Relaxed structures: GaAs0.0625Sb0.9375/Al0.9375Ga0.0625As0.5625Sb0.4375 on InP(001)

Each layer is strained to the substrate's lattice, and an alloy is one quasirandom cell.

A superlattice of the two layers (Al23As17Ga25Sb31), relaxed in r2SCAN:
96
Lattice="8.3226 0 0 0 8.3226 0 0 0 36.3829" pbc="T T T"
Ga 4.16 4.064 0.734
Ga 0.006 4.167 0.652
Ga 0.105 0 0.775
Ga 4.046 0.074 0.861
As 2.056 0.018 2.315
Sb 6.257 0.01 2.291
Sb 6.265 4.147 2.273
Sb 2.062 4.152 2.274
Ga 2.051 2 3.794
Ga 6.242 6.24 3.846
Ga 2.079 6.33 3.764
Ga 6.271 2.081 3.87
Sb 0.018 2.068 5.442
Sb 4.145 2.071 5.389
Sb 0.018 6.254 5.399
Sb 4.142 6.254 5.395
Ga 4.162 0.003 6.99
Ga 0.015 4.172 6.993
Ga 4.148 4.16 6.977
Ga 0 8.312 7.011
Sb 2.085 4.164 8.584
Sb 6.239 4.165 8.578
Sb 2.086 8.321 8.58
Sb 6.237 8.321 8.578
Ga 2.081 2.081 10.161
Ga 6.242 2.069 10.172
Ga 2.083 6.243 10.162
Ga 6.24 6.255 10.175
Sb 0.011 2.064 11.756
Sb 4.151 2.064 11.755
Sb 0.011 6.26 11.754
Sb 4.151 6.261 11.753
Ga 0.001 4.162 13.308
Ga 4.162 4.165 13.301
Ga 0.078 0 13.385
Ga 4.084 8.32 13.38
As 2.085 8.322 14.837
Sb 2.086 4.165 14.877
Sb 6.238 4.167 14.89
Sb 6.238 8.32 14.9
Ga 2.094 1.963 16.334
Ga 2.081 6.362 16.345
Ga 6.229 2.085 16.468
Ga 6.242 6.24 16.485
Sb 0.043 2.044 17.959
Sb 4.118 2.044 18.011
Sb 0.045 6.281 18.002
Sb 4.116 6.282 18.006
Al 0.13 4.14 19.532
Al 0.007 0.026 19.641
Al 4.024 4.167 19.57
Al 4.159 8.32 19.681
As 2.062 0.014 21.041
As 6.266 0.022 21.038
Sb 6.256 4.156 21.022
As 2.058 4.148 21.062
Al 1.99 6.255 22.404
Al 6.249 1.977 22.543
Al 2.073 2.066 22.454
Al 6.355 6.362 22.496
As 0.032 2.049 23.878
As 4.131 2.032 23.868
As 0.043 6.282 23.933
Sb 4.142 6.272 23.934
Al 0.011 4.136 25.24
Al 0.104 0.038 25.347
Al 4.159 4.017 25.321
Ga 4.059 0.113 25.433
As 2.055 0.082 26.876
Sb 6.254 0.06 26.888
Sb 2.064 4.112 26.891
Sb 6.265 4.084 26.885
Al 2.08 6.376 28.263
Al 6.234 6.234 28.385
Al 2.066 1.977 28.478
Al 6.252 2.07 28.599
As 0.037 2.037 29.923
As 4.121 2.04 29.931
Sb 0.037 6.271 29.924
Sb 4.115 6.269 29.928
Al 0.115 4.034 31.354
Al 4.036 4.05 31.377
Al 0.007 0.115 31.458
Al 4.153 0.098 31.476
As 2.065 0.052 32.849
As 6.257 0.071 32.843
Sb 6.252 4.118 32.849
As 2.061 4.098 32.859
Al 1.991 6.246 34.152
Al 2.074 2.064 34.307
Al 6.351 6.372 34.253
Al 6.242 1.976 34.408
As 0.032 2.044 35.723
As 4.124 2.029 35.73
As 0.044 6.283 35.676
Sb 4.136 6.272 35.69
